Relaxed structures from a DFT study of these cases:
- a 2-atom Al cluster on a free monolayer of MoS2, with one top S in 16 missing
- a single Al adatom on a free monolayer of MoS2, with one top S in 16 missing
- a 3-atom Al cluster on a free monolayer of MoS2, with one top S in 16 missing
- a 4-atom Al cluster on a free monolayer of MoS2, with one top S in 16 missing
- a 5-atom Al cluster on a free monolayer of MoS2, with one top S in 16 missing
- a 6-atom Al cluster on a free monolayer of MoS2, with one top S in 16 missing

They can include metastable forms and reference structures, such as a clean host or a free molecule. Learned potentials proposed many of the starting structures, and made any amorphous part.

A slab (Al4Mo16S31), relaxed in r2SCAN+rVV10 with the first atom held:
51
Lattice="12.6927 0 0 -6.3464 10.9922 0 0 0 21.7" pbc="T T F"
S 1.587 0.916 2.052
S 7.961 0.847 2.127
S 4.789 0.85 2.092
S 0.007 3.592 2.131
S 3.194 3.612 2.103
S 6.373 3.599 2.126
S 9.531 3.588 2.147
S -1.573 6.33 2.131
S 1.614 6.345 2.124
S 4.766 6.348 2.146
S -3.1 9.037 2.052
S 0.037 9.079 2.103
S 3.192 9.074 2.146
S 11.123 0.839 2.159
S 7.946 6.341 2.159
S 6.342 9.075 2.158
Mo -4.662 10.049 3.537
Mo 3.19 1.769 3.636
Mo -1.56 9.999 3.636
Mo 0.034 1.754 3.681
Mo 6.361 1.758 3.671
Mo 9.521 1.759 3.704
Mo -1.573 4.505 3.695
Mo 1.605 4.508 3.674
Mo 4.779 4.488 3.678
Mo 7.942 4.494 3.704
Mo 6.349 7.247 3.706
Mo -3.152 7.273 3.681
Mo 0.019 7.256 3.674
Mo 3.189 7.254 3.693
Mo 1.588 10.015 3.678
Mo 4.762 9.995 3.706
S 1.623 0.806 5.194
S 4.762 0.835 5.196
S 7.924 0.845 5.243
S 0.028 3.588 5.234
S 3.182 3.568 5.221
S 6.352 3.568 5.243
S -1.567 6.35 5.234
S 1.588 6.33 5.233
S -3.177 9.122 5.194
S -0.007 9.092 5.221
S 11.114 0.827 5.285
S 9.538 3.592 5.257
S 4.758 6.301 5.266
S 7.932 6.34 5.284
S 3.148 9.09 5.267
Al 6.695 9.279 5.504
Al 6.245 7.173 6.902
Al 4.646 9.943 6.901
Al 6.826 9.355 8.236

A slab (Al4Mo16S31), relaxed in r2SCAN+rVV10 with the first atom held:
51
Lattice="12.6927 0 0 -6.3464 10.9922 0 0 0 21.7" pbc="T T F"
S 1.587 0.916 2.052
S -3.121 9.071 2.036
S 4.775 0.865 2.074
S 7.953 0.865 2.091
S 11.132 0.851 2.141
S 0.018 3.599 2.103
S 3.19 3.616 2.089
S 6.355 3.611 2.089
S 9.54 3.597 2.097
S -1.562 6.342 2.089
S 4.742 6.345 2.103
S 7.963 6.35 2.075
S 1.614 6.357 2.1
S 0.026 9.097 2.075
S 3.197 9.091 2.126
S 6.34 9.108 2.133
Mo 3.186 1.78 3.63
Mo 6.356 1.776 3.641
Mo 7.948 4.52 3.638
Mo 6.36 7.239 3.622
Mo -3.15 7.271 3.632
Mo 0.018 7.27 3.644
Mo -1.569 10.013 3.615
Mo 1.58 10.035 3.644
Mo -4.683 10.055 3.554
Mo 0.039 1.775 3.666
Mo 9.515 1.778 3.665
Mo -1.569 4.518 3.654
Mo 1.603 4.522 3.654
Mo 4.773 4.503 3.658
Mo 3.187 7.265 3.669
Mo 4.767 10.012 3.695
S 1.618 0.822 5.192
S 4.766 0.848 5.179
S 7.92 0.866 5.207
S 0.022 3.612 5.211
S 3.182 3.589 5.207
S 6.368 3.597 5.201
S 9.526 3.622 5.208
S 1.586 6.347 5.208
S -1.573 6.359 5.196
S 4.799 6.356 5.214
S 7.941 6.366 5.198
S -3.176 9.111 5.176
S -0.011 9.106 5.191
S 3.124 9.115 5.236
S 11.106 0.875 5.253
Al 6.697 9.096 5.491
Al 4.647 10.029 6.753
Al 5.576 7.425 7.229
Al 6.724 9.447 8.237

A slab (Al4Mo16S31), relaxed in PBEsol with the first atom held:
51
Lattice="12.6927 0 0 -6.3464 10.9922 0 0 0 21.7" pbc="T T F"
S 1.587 0.916 2.052
S 4.764 0.922 2.029
S 7.936 0.922 2.029
S 0.004 3.659 2.025
S 3.178 3.669 2.022
S 6.35 3.669 2.029
S 9.522 3.669 2.022
S -1.592 6.423 2.025
S 1.6 6.423 2.025
S 0.004 9.168 2.022
S 11.113 0.916 2.052
S 4.767 6.423 2.051
S 7.933 6.423 2.052
S -3.176 9.166 2.052
S 3.183 9.166 2.052
S 6.35 9.166 2.151
Mo 0.004 1.835 3.579
Mo 3.191 1.847 3.58
Mo 6.35 1.838 3.577
Mo 9.509 1.847 3.58
Mo -1.583 4.586 3.569
Mo 1.59 4.586 3.569
Mo 4.763 4.569 3.58
Mo 7.937 4.569 3.58
Mo -3.172 7.335 3.579
Mo 0.004 7.334 3.569
Mo 3.179 7.335 3.579
Mo 6.35 7.292 3.622
Mo -4.72 10.103 3.622
Mo -1.568 10.09 3.58
Mo 1.575 10.09 3.58
Mo 4.727 10.103 3.622
S 4.773 0.927 5.13
S 7.927 0.927 5.13
S 0.004 3.683 5.117
S 3.171 3.673 5.125
S 6.35 3.658 5.13
S 9.529 3.673 5.125
S -1.572 6.411 5.117
S 1.579 6.411 5.117
S 0.004 9.159 5.125
S 1.611 0.957 5.158
S 11.089 0.957 5.158
S 4.743 6.382 5.157
S 7.957 6.382 5.158
S -3.128 9.166 5.158
S 3.136 9.166 5.157
Al 6.35 9.166 5.509
Al 6.35 6.979 7.016
Al -4.449 10.259 7.016
Al 4.456 10.259 7.016

A slab (Al4Mo16S31), relaxed in rev-vdW-DF2 with the first atom held:
51
Lattice="12.6927 0 0 -6.3464 10.9922 0 0 0 21.7" pbc="T T F"
S 1.587 0.916 2.052
S 4.764 0.919 2.032
S 7.938 0.919 2.032
S 0.004 3.659 2.033
S 3.178 3.667 2.028
S 6.351 3.667 2.032
S 9.524 3.667 2.028
S -1.589 6.419 2.033
S 1.598 6.419 2.033
S 0.005 9.163 2.028
S 11.114 0.915 2.052
S 4.766 6.42 2.052
S 7.936 6.42 2.052
S -3.174 9.162 2.052
S 3.183 9.162 2.052
S 6.351 9.163 2.139
Mo 0.004 1.832 3.603
Mo 3.191 1.843 3.602
Mo 6.351 1.835 3.599
Mo 9.511 1.843 3.602
Mo -1.583 4.583 3.597
Mo 1.591 4.583 3.597
Mo 4.764 4.567 3.602
Mo 7.938 4.567 3.602
Mo -3.172 7.333 3.603
Mo 0.005 7.331 3.597
Mo 3.181 7.333 3.603
Mo 6.351 7.297 3.638
Mo -4.726 10.096 3.638
Mo -1.568 10.087 3.602
Mo 1.578 10.086 3.602
Mo 4.735 10.096 3.639
S 1.608 0.947 5.196
S 4.774 0.924 5.17
S 7.928 0.924 5.17
S 11.094 0.947 5.196
S 0.005 3.676 5.163
S 3.174 3.669 5.17
S 6.351 3.655 5.17
S 9.527 3.669 5.17
S -1.574 6.41 5.163
S 1.583 6.41 5.163
S 4.749 6.386 5.196
S 7.953 6.386 5.196
S -3.136 9.164 5.195
S 0.004 9.159 5.17
S 3.145 9.164 5.196
Al 6.351 9.163 5.553
Al 6.351 6.971 7.128
Al -4.444 10.259 7.127
Al 4.453 10.258 7.127

A slab (Al4Mo16S31), relaxed in PBEsol with the first atom held:
51
Lattice="12.6927 0 0 -6.3464 10.9922 0 0 0 21.7" pbc="T T F"
S 1.587 0.916 2.052
S 4.788 0.848 2.092
S 7.959 0.844 2.125
S 0.004 3.587 2.129
S 3.191 3.609 2.1
S 6.371 3.595 2.125
S 9.53 3.585 2.144
S -1.577 6.327 2.129
S 1.611 6.342 2.12
S 4.763 6.343 2.143
S -3.099 9.033 2.052
S 0.034 9.075 2.1
S 3.189 9.071 2.143
S 11.12 0.834 2.158
S 7.942 6.338 2.158
S 6.335 9.069 2.161
Mo -4.662 10.047 3.524
Mo 3.189 1.767 3.628
Mo -1.561 9.995 3.627
Mo 0.033 1.751 3.674
Mo 6.359 1.755 3.662
Mo 9.52 1.757 3.694
Mo -1.575 4.502 3.685
Mo 1.602 4.505 3.662
Mo 4.775 4.484 3.668
Mo 7.942 4.491 3.694
Mo 3.184 7.25 3.683
Mo 6.345 7.237 3.697
Mo -3.153 7.27 3.673
Mo 0.016 7.252 3.663
Mo 1.585 10.01 3.668
Mo 4.753 9.993 3.697
S 1.624 0.8 5.177
S 4.76 0.831 5.18
S 7.923 0.841 5.226
S 0.027 3.586 5.216
S 3.179 3.565 5.203
S 6.35 3.566 5.226
S 9.536 3.589 5.238
S -1.567 6.347 5.216
S 1.584 6.325 5.214
S 4.752 6.296 5.244
S -3.182 9.123 5.177
S -0.009 9.088 5.203
S 3.142 9.084 5.244
S 11.114 0.827 5.26
S 7.933 6.336 5.26
Al 6.684 9.27 5.486
Al 6.251 7.159 6.895
Al 4.639 9.95 6.895
Al 6.854 9.369 8.226

A slab (Al4Mo16S31), relaxed in rev-vdW-DF2 with the first atom held:
51
Lattice="12.6927 0 0 -6.3464 10.9922 0 0 0 21.7" pbc="T T F"
S 1.587 0.916 2.052
S 4.779 0.863 2.089
S 7.95 0.86 2.114
S 11.117 0.854 2.138
S 0.004 3.607 2.116
S 3.185 3.621 2.095
S 6.362 3.609 2.113
S 9.527 3.604 2.126
S -1.578 6.347 2.116
S 1.607 6.36 2.112
S 4.758 6.358 2.127
S 7.941 6.356 2.138
S -3.117 9.062 2.052
S 0.024 9.095 2.095
S 3.181 9.089 2.127
S 6.334 9.089 2.149
Mo 3.183 1.781 3.646
Mo -1.57 10.013 3.646
Mo -4.683 10.056 3.563
Mo 0.03 1.769 3.677
Mo 6.354 1.772 3.674
Mo 9.515 1.775 3.695
Mo -1.579 4.52 3.69
Mo 1.599 4.524 3.674
Mo 4.771 4.503 3.678
Mo 7.937 4.508 3.694
Mo -3.157 7.289 3.677
Mo 0.013 7.27 3.674
Mo 3.185 7.271 3.688
Mo 6.338 7.254 3.698
Mo 1.581 10.027 3.678
Mo 4.747 10.01 3.699
S 1.611 0.823 5.217
S 4.756 0.849 5.216
S 0.02 3.603 5.242
S 3.176 3.585 5.236
S 1.585 6.347 5.243
S -1.573 6.363 5.242
S -3.186 9.131 5.217
S -0.011 9.105 5.236
S 7.923 0.859 5.253
S 11.11 0.851 5.277
S 6.348 3.587 5.253
S 9.531 3.606 5.261
S 4.754 6.321 5.275
S 7.934 6.351 5.277
S 3.146 9.104 5.275
Al 6.606 9.245 5.515
Al 6.29 7.095 6.997
Al 4.585 10.047 6.995
Al 6.917 9.426 8.233

A slab (Al5Mo16S31, net moment 1 μB), relaxed in r2SCAN+rVV10 with the first atom held:
52
Lattice="12.6927 0 0 -6.3464 10.9922 0 0 0 21.7" pbc="T T F"
S 1.587 0.916 2.052
S 4.766 0.914 2.021
S 7.937 0.919 2.002
S 11.125 0.955 1.987
S 0.008 3.662 2.012
S 3.175 3.663 2.014
S 6.354 3.662 2.008
S 9.522 3.668 2.003
S -1.569 6.405 1.986
S 1.585 6.406 2.002
S 4.752 6.414 2
S 7.958 6.396 1.988
S 3.149 9.143 1.972
S -3.172 9.173 2.046
S -0.009 9.166 2.003
S 6.376 9.179 2.048
Mo -3.152 7.307 3.535
Mo 6.381 7.317 3.525
Mo 1.589 10.073 3.547
Mo 4.722 10.099 3.504
Mo -0.014 1.844 3.58
Mo 3.2 1.844 3.583
Mo 6.36 1.833 3.567
Mo 9.529 1.834 3.554
Mo -1.58 4.583 3.56
Mo 1.593 4.582 3.57
Mo 4.768 4.572 3.561
Mo 7.943 4.567 3.57
Mo 0.003 7.328 3.557
Mo 3.16 7.342 3.553
Mo -4.749 10.075 3.615
Mo -1.56 10.085 3.59
S 4.787 0.928 5.139
S 7.95 0.911 5.11
S 11.106 0.888 5.121
S 1.598 0.96 5.143
S -0.004 3.68 5.124
S 3.186 3.681 5.131
S 6.353 3.661 5.123
S 9.534 3.653 5.12
S -1.579 6.412 5.109
S 1.589 6.422 5.117
S 4.787 6.448 5.085
S 7.951 6.436 5.1
S 0.028 9.153 5.125
S 3.196 9.168 5.109
S -3.122 9.116 5.17
Al 6.15 9.174 5.456
Al -4.571 10.255 6.819
Al 5.028 7.439 7.323
Al 7.649 7.52 7.285
Al -2.542 8.703 7.628

A slab (Al5Mo16S31, net moment 1 μB), relaxed in r2SCAN+rVV10 with the first atom held:
52
Lattice="12.6927 0 0 -6.3464 10.9922 0 0 0 21.7" pbc="T T F"
S 1.587 0.916 2.052
S 4.762 0.876 2.086
S 7.924 0.866 2.089
S 11.106 0.867 2.097
S 0.008 3.635 2.072
S 3.184 3.63 2.091
S 6.335 3.62 2.088
S 9.52 3.623 2.07
S -1.571 6.37 2.071
S 1.608 6.383 2.098
S 4.754 6.38 2.122
S 7.927 6.375 2.096
S -3.138 9.098 2.05
S 0.012 9.122 2.091
S 3.178 9.11 2.122
S 6.324 9.106 2.15
Mo 0.008 1.805 3.619
Mo 3.179 1.798 3.64
Mo 6.341 1.788 3.648
Mo 9.5 1.801 3.633
Mo -1.586 4.539 3.63
Mo 1.59 4.542 3.643
Mo 7.931 4.518 3.632
Mo -3.157 7.287 3.619
Mo 0.004 7.288 3.643
Mo -1.579 10.037 3.638
Mo -4.723 10.056 3.56
Mo 4.761 4.532 3.659
Mo 3.177 7.29 3.672
Mo 6.341 7.269 3.682
Mo 1.581 10.04 3.661
Mo 4.741 10.039 3.684
S 1.557 0.837 5.169
S 4.755 0.872 5.198
S 7.928 0.885 5.205
S 11.088 0.913 5.197
S 0 3.627 5.184
S 3.164 3.618 5.207
S 6.352 3.615 5.204
S 9.525 3.626 5.19
S 7.957 6.337 5.196
S -1.583 6.368 5.184
S 1.574 6.363 5.207
S 4.764 6.356 5.248
S -3.22 9.112 5.168
S -0.01 9.114 5.207
S 3.161 9.13 5.25
Al 6.471 9.189 5.557
Al 6.561 6.956 7.084
Al 4.578 10.38 7.079
Al 0.828 0.129 7.484
Al -4.193 8.836 7.484

A slab (Al5Mo16S31, net moment 1 μB), relaxed in r2SCAN+rVV10 with the first atom held:
52
Lattice="12.6927 0 0 -6.3464 10.9922 0 0 0 21.7" pbc="T T F"
S 1.587 0.916 2.052
S 4.765 0.913 2.014
S 7.946 0.902 2.029
S 0.001 3.637 2.022
S 3.174 3.639 2.024
S 6.352 3.647 2.014
S 9.525 3.637 2.024
S -1.582 6.393 2.012
S 1.592 6.391 2.018
S 4.725 6.381 1.987
S 7.957 6.391 2.005
S 0.019 9.146 2.012
S -3.173 9.151 2.027
S 11.122 0.888 2.075
S 3.201 9.146 2.068
S 6.336 9.175 2.108
Mo 6.31 7.269 3.525
Mo 0.016 1.833 3.594
Mo 3.197 1.817 3.597
Mo 6.35 1.822 3.577
Mo 9.509 1.823 3.599
Mo -1.585 4.564 3.577
Mo 1.585 4.561 3.575
Mo 4.763 4.564 3.569
Mo 7.938 4.555 3.569
Mo -3.158 7.309 3.565
Mo 0.002 7.312 3.571
Mo 3.185 7.283 3.576
Mo -4.739 10.089 3.601
Mo -1.561 10.078 3.561
Mo 1.579 10.072 3.587
Mo 4.759 10.065 3.668
S 4.777 0.899 5.143
S 7.921 0.908 5.148
S 0.004 3.673 5.139
S 3.184 3.664 5.136
S 6.347 3.653 5.128
S 9.516 3.667 5.14
S -1.581 6.394 5.131
S 1.582 6.385 5.125
S 4.774 6.398 5.143
S 7.9 6.429 5.109
S -0.001 9.14 5.132
S -3.128 9.162 5.127
S 1.62 0.917 5.202
S 11.099 0.955 5.187
S 3.12 9.121 5.172
Al 6.381 8.952 5.522
Al 4.372 10.254 6.809
Al -4.309 10.258 6.913
Al 8.046 7.539 7.379
Al 6.296 9.178 8.238

A slab (Al5Mo16S31, net moment 1 μB), relaxed in r2SCAN+rVV10 with the first atom held:
52
Lattice="12.6927 0 0 -6.3464 10.9922 0 0 0 21.7" pbc="T T F"
S 1.587 0.916 2.052
S 4.765 0.907 2.04
S 7.933 0.907 2.041
S 0.002 3.655 2.025
S 3.181 3.651 2.035
S 6.349 3.654 2.039
S 9.517 3.651 2.036
S -1.586 6.407 2.026
S 1.591 6.408 2.026
S 4.752 6.4 2.045
S 7.945 6.4 2.045
S 0.003 9.16 2.04
S 11.11 0.914 2.054
S -3.165 9.148 2.055
S 3.171 9.148 2.057
S 6.349 9.153 2.141
Mo 0.002 1.842 3.586
Mo 3.192 1.828 3.601
Mo 6.349 1.824 3.598
Mo 9.505 1.827 3.603
Mo -1.583 4.574 3.584
Mo 1.588 4.575 3.583
Mo 4.764 4.556 3.598
Mo 7.933 4.556 3.599
Mo -3.158 7.311 3.587
Mo 0.003 7.32 3.587
Mo 3.163 7.311 3.587
Mo 6.349 7.279 3.612
Mo -4.725 10.085 3.624
Mo -1.572 10.08 3.605
Mo 1.576 10.081 3.606
Mo 4.731 10.084 3.626
S 0.003 3.677 5.14
S -1.569 6.395 5.144
S 1.574 6.395 5.144
S 1.604 0.935 5.179
S 4.769 0.914 5.165
S 7.927 0.914 5.166
S 11.093 0.936 5.181
S 6.348 3.65 5.162
S 3.168 3.661 5.152
S 9.53 3.662 5.153
S 4.745 6.377 5.174
S 7.953 6.376 5.175
S -3.137 9.149 5.188
S 0.002 9.145 5.156
S 3.141 9.149 5.188
Al 6.354 9.131 5.483
Al 6.349 6.824 6.939
Al -4.353 10.296 6.918
Al 4.367 10.293 6.91
Al 6.353 9.125 8.214

A slab (Al5Mo16S31, net moment 1 μB), relaxed in PBEsol with the first atom held:
52
Lattice="12.6927 0 0 -6.3464 10.9922 0 0 0 21.7" pbc="T T F"
S 1.587 0.916 2.052
S 4.763 0.875 2.092
S 7.924 0.864 2.096
S 11.102 0.864 2.1
S 0.004 3.633 2.072
S 3.179 3.625 2.093
S 6.335 3.616 2.096
S 9.518 3.619 2.077
S -1.573 6.366 2.073
S 1.602 6.378 2.096
S 4.75 6.371 2.121
S 7.925 6.369 2.1
S -3.135 9.094 2.052
S 0.008 9.119 2.093
S 3.171 9.106 2.122
S 6.315 9.099 2.148
Mo -4.722 10.054 3.545
Mo 0.008 1.802 3.614
Mo 3.176 1.793 3.637
Mo 6.343 1.786 3.646
Mo 9.503 1.797 3.633
Mo -1.586 4.536 3.626
Mo 1.587 4.538 3.635
Mo 7.933 4.517 3.632
Mo -3.157 7.284 3.614
Mo 0.002 7.284 3.636
Mo -1.58 10.033 3.636
Mo 4.758 4.526 3.655
Mo 3.172 7.283 3.664
Mo 6.338 7.257 3.672
Mo 1.577 10.035 3.656
Mo 4.733 10.038 3.673
S 1.555 0.828 5.152
S 4.754 0.868 5.187
S 7.931 0.879 5.195
S 11.097 0.908 5.187
S 0 3.623 5.17
S 3.161 3.614 5.193
S 6.352 3.614 5.195
S 9.525 3.623 5.181
S 4.756 6.349 5.23
S 7.959 6.343 5.186
S -1.584 6.366 5.171
S 1.571 6.358 5.191
S -3.227 9.112 5.152
S -0.012 9.109 5.193
S 3.155 9.122 5.23
Al 6.464 9.182 5.529
Al 6.515 6.959 7.057
Al 4.561 10.337 7.053
Al 0.802 0.116 7.462
Al -4.218 8.815 7.462

A slab (Al5Mo16S31, net moment 1 μB), relaxed in rev-vdW-DF2 with the first atom held:
52
Lattice="12.6927 0 0 -6.3464 10.9922 0 0 0 21.7" pbc="T T F"
S 1.587 0.916 2.052
S 4.769 0.887 2.084
S 7.928 0.875 2.093
S 11.109 0.869 2.101
S 0.003 3.637 2.07
S 3.182 3.636 2.087
S 6.339 3.625 2.093
S 9.52 3.628 2.076
S -1.577 6.376 2.072
S 1.606 6.388 2.091
S 4.756 6.384 2.118
S 7.926 6.384 2.101
S -3.143 9.104 2.053
S 0.012 9.128 2.087
S 3.178 9.116 2.119
S 6.321 9.11 2.148
Mo 0.011 1.809 3.635
Mo 3.182 1.801 3.648
Mo 9.507 1.804 3.649
Mo -1.585 4.545 3.644
Mo 1.59 4.546 3.648
Mo 7.934 4.527 3.649
Mo -3.156 7.295 3.636
Mo -1.577 10.045 3.646
Mo -4.727 10.059 3.577
Mo 6.345 1.795 3.663
Mo 4.762 4.536 3.67
Mo 0.004 7.293 3.65
Mo 3.176 7.292 3.68
Mo 6.338 7.274 3.697
Mo 1.581 10.045 3.67
Mo 4.742 10.041 3.697
S 1.565 0.845 5.189
S 4.755 0.875 5.223
S 7.933 0.887 5.231
S 11.099 0.916 5.226
S 0.004 3.636 5.209
S 3.163 3.622 5.227
S 6.353 3.623 5.232
S 9.526 3.632 5.22
S -1.578 6.375 5.21
S 1.572 6.366 5.226
S 7.96 6.351 5.225
S -3.214 9.125 5.189
S -0.011 9.12 5.227
S 4.753 6.358 5.266
S 3.155 9.127 5.265
Al 6.463 9.19 5.594
Al 4.548 10.362 7.148
Al 6.523 6.947 7.152
Al 0.835 0.165 7.548
Al -4.167 8.831 7.548

A slab (Al5Mo16S31, net moment 1 μB), relaxed in PBEsol with the first atom held:
52
Lattice="12.6927 0 0 -6.3464 10.9922 0 0 0 21.7" pbc="T T F"
S 1.587 0.916 2.052
S 4.763 0.911 2.019
S 7.941 0.9 2.034
S -0.001 3.64 2.017
S 3.175 3.641 2.024
S 6.349 3.639 2.02
S 9.522 3.636 2.023
S -1.585 6.393 2.011
S 1.592 6.393 2.017
S 4.723 6.378 1.99
S 7.956 6.385 2.007
S 0.015 9.145 2.015
S -3.177 9.151 2.033
S 11.118 0.888 2.075
S 3.2 9.146 2.072
S 6.333 9.18 2.111
Mo 6.313 7.267 3.515
Mo 0.013 1.838 3.583
Mo 3.195 1.82 3.59
Mo 6.346 1.816 3.578
Mo 9.506 1.823 3.592
Mo -1.587 4.563 3.566
Mo 1.583 4.561 3.565
Mo 4.762 4.563 3.564
Mo 7.936 4.551 3.563
Mo -3.16 7.306 3.559
Mo 0 7.31 3.564
Mo 3.183 7.281 3.572
Mo -4.738 10.092 3.595
Mo -1.565 10.074 3.56
Mo 1.576 10.068 3.583
Mo 4.753 10.07 3.661
S 4.766 0.893 5.136
S 7.925 0.902 5.138
S 6.345 3.65 5.116
S 0.001 3.677 5.121
S 3.181 3.667 5.12
S 9.517 3.666 5.123
S -1.582 6.391 5.116
S 1.579 6.383 5.111
S 4.777 6.399 5.129
S 7.897 6.423 5.088
S -0.003 9.136 5.119
S -3.133 9.157 5.114
S 1.614 0.925 5.174
S 11.101 0.964 5.165
S 3.117 9.114 5.152
Al 6.378 8.958 5.506
Al 4.372 10.259 6.796
Al -4.317 10.277 6.9
Al 8.074 7.558 7.346
Al 6.292 9.167 8.231

A slab (Al5Mo16S31, net moment 1 μB), relaxed in rev-vdW-DF2 with the first atom held:
52
Lattice="12.6927 0 0 -6.3464 10.9922 0 0 0 21.7" pbc="T T F"
S 1.587 0.916 2.052
S 4.761 0.91 2.026
S 7.94 0.9 2.039
S -0.002 3.642 2.025
S 3.173 3.642 2.033
S 6.346 3.643 2.025
S 9.523 3.637 2.028
S -1.585 6.393 2.018
S 1.59 6.393 2.027
S 4.727 6.382 2
S 7.949 6.39 2.011
S 0.012 9.146 2.024
S -3.177 9.152 2.037
S 11.115 0.888 2.073
S 3.196 9.146 2.072
S 6.334 9.173 2.11
Mo 0.01 1.832 3.603
Mo 3.192 1.818 3.615
Mo 6.345 1.818 3.601
Mo 9.507 1.821 3.615
Mo -1.588 4.564 3.594
Mo 1.582 4.561 3.595
Mo 4.76 4.564 3.592
Mo 7.935 4.552 3.585
Mo -3.163 7.306 3.58
Mo -0.002 7.312 3.592
Mo 3.184 7.285 3.597
Mo 6.311 7.276 3.551
Mo -4.747 10.091 3.616
Mo -1.569 10.075 3.588
Mo 1.576 10.069 3.607
Mo 4.759 10.067 3.677
S 7.902 6.42 5.128
S 1.607 0.921 5.218
S 4.768 0.897 5.179
S 7.923 0.904 5.18
S 11.1 0.953 5.208
S -0.001 3.669 5.165
S 3.18 3.664 5.168
S 6.346 3.652 5.161
S 9.514 3.664 5.168
S -1.586 6.393 5.16
S 1.58 6.386 5.158
S 4.772 6.401 5.18
S -0.004 9.139 5.167
S 3.125 9.12 5.195
S -3.144 9.159 5.16
Al 6.383 8.983 5.566
Al 4.334 10.275 6.905
Al -4.276 10.309 7.017
Al 8.123 7.506 7.438
Al 6.291 9.131 8.318

A slab (Al6Mo16S31), relaxed in r2SCAN+rVV10 with the first atom held:
53
Lattice="12.6927 0 0 -6.3464 10.9922 0 0 0 21.7" pbc="T T F"
S 1.587 0.916 2.052
S 4.761 0.932 2.003
S 7.936 0.932 1.985
S 11.126 0.959 1.979
S 0.009 3.664 1.996
S 3.172 3.663 2.001
S 6.35 3.667 1.985
S 9.526 3.676 1.982
S -1.566 6.418 1.972
S 1.58 6.411 1.98
S 4.748 6.407 1.96
S 7.966 6.409 1.964
S -3.185 9.186 2.036
S -0.003 9.173 1.983
S 3.161 9.165 1.98
S 6.369 9.197 2.047
Mo 9.527 1.849 3.539
Mo -1.578 4.592 3.54
Mo 4.771 4.58 3.542
Mo 7.938 4.578 3.542
Mo -3.152 7.32 3.523
Mo 0.006 7.342 3.544
Mo 3.175 7.328 3.519
Mo 6.359 7.31 3.488
Mo 1.578 10.095 3.538
Mo 4.736 10.123 3.523
Mo 3.194 1.848 3.577
Mo 6.357 1.845 3.55
Mo -0.01 1.85 3.571
Mo 1.591 4.589 3.552
Mo -4.759 10.085 3.627
Mo -1.557 10.094 3.559
S 4.787 0.929 5.121
S 7.944 0.929 5.1
S 11.095 0.928 5.113
S -0.004 3.692 5.111
S 3.185 3.693 5.116
S 6.356 3.676 5.103
S 9.527 3.675 5.1
S -1.577 6.418 5.095
S 1.598 6.428 5.093
S 4.779 6.456 5.07
S 7.942 6.452 5.069
S 0.014 9.167 5.11
S 3.179 9.179 5.094
S 1.599 0.962 5.155
S -3.11 9.134 5.154
Al 6.186 9.098 5.466
Al -4.596 10.194 6.851
Al 5.129 7.338 7.345
Al 7.727 7.473 7.282
Al 4.157 9.783 7.258
Al -2.499 8.68 7.585

A slab (Al6Mo16S31), relaxed in r2SCAN+rVV10 with the first atom held:
53
Lattice="12.6927 0 0 -6.3464 10.9922 0 0 0 21.7" pbc="T T F"
S 1.587 0.916 2.052
S 7.95 6.362 2.048
S -3.138 9.115 2.038
S 4.759 0.882 2.069
S 7.936 0.868 2.08
S 11.115 0.863 2.114
S 0.012 3.628 2.07
S 3.175 3.627 2.082
S 6.34 3.626 2.071
S 9.528 3.618 2.062
S -1.552 6.364 2.053
S 1.611 6.379 2.09
S 4.724 6.362 2.063
S 0.023 9.127 2.081
S 3.197 9.117 2.132
S 6.317 9.131 2.123
Mo 0.025 1.806 3.63
Mo 3.181 1.793 3.637
Mo 6.341 1.794 3.627
Mo 9.5 1.804 3.634
Mo -1.579 4.539 3.624
Mo 1.592 4.544 3.638
Mo 4.761 4.543 3.638
Mo 7.94 4.528 3.612
Mo -3.138 7.281 3.587
Mo 0.013 7.288 3.633
Mo 6.321 7.254 3.594
Mo -1.571 10.045 3.623
Mo -4.729 10.058 3.564
Mo 3.196 7.272 3.662
Mo 1.586 10.048 3.656
Mo 4.766 10.032 3.705
S 7.932 6.389 5.132
S -3.195 9.11 5.135
S 1.572 0.839 5.167
S 4.762 0.877 5.191
S 7.916 0.896 5.199
S 11.086 0.936 5.205
S 0.006 3.636 5.187
S 3.176 3.626 5.2
S 6.353 3.624 5.183
S 9.518 3.643 5.183
S -1.582 6.372 5.176
S 1.587 6.367 5.199
S 4.79 6.376 5.211
S -0.009 9.118 5.196
S 3.151 9.13 5.25
Al 6.55 8.98 5.581
Al 4.607 10.256 6.817
Al 7.632 6.999 7.516
Al 1.088 0.317 7.63
Al -3.667 9.264 7.617
Al 6.195 8.983 8.317

A slab (Al6Mo16S31), relaxed in r2SCAN+rVV10 with the first atom held:
53
Lattice="12.6927 0 0 -6.3464 10.9922 0 0 0 21.7" pbc="T T F"
S 1.587 0.916 2.052
S -1.551 6.364 2.038
S 7.962 6.36 2.03
S -3.138 9.119 2.03
S 4.766 0.899 2.065
S 7.935 0.887 2.071
S 11.111 0.861 2.098
S 0.011 3.63 2.057
S 3.182 3.63 2.072
S 6.34 3.624 2.065
S 9.531 3.617 2.057
S 1.598 6.378 2.057
S 4.735 6.369 2.051
S 0.022 9.132 2.057
S 3.2 9.141 2.099
S 6.332 9.141 2.104
Mo 0.007 1.807 3.613
Mo 3.181 1.804 3.631
Mo 6.347 1.803 3.632
Mo 9.509 1.802 3.631
Mo -1.576 4.542 3.611
Mo 1.592 4.549 3.622
Mo 4.764 4.544 3.631
Mo 7.937 4.529 3.605
Mo -3.141 7.282 3.576
Mo 0.014 7.296 3.611
Mo 3.174 7.292 3.613
Mo 6.351 7.269 3.56
Mo -4.73 10.059 3.561
Mo -1.565 10.055 3.606
Mo 1.583 10.058 3.631
Mo 4.778 10.038 3.691
S 7.938 6.4 5.12
S -3.184 9.119 5.121
S 1.556 0.853 5.165
S 4.762 0.878 5.181
S 7.928 0.89 5.191
S 11.086 0.903 5.217
S 0.006 3.634 5.173
S 3.174 3.635 5.188
S 6.356 3.639 5.181
S 9.523 3.643 5.176
S -1.575 6.377 5.154
S 1.592 6.38 5.173
S 4.775 6.427 5.164
S -0.004 9.125 5.176
S 3.151 9.142 5.218
Al 6.547 9.017 5.595
Al 4.605 10.142 6.982
Al 0.76 0.306 7.444
Al 7.452 7.031 7.385
Al 4.851 7.395 7.44
Al -3.977 9.223 7.386
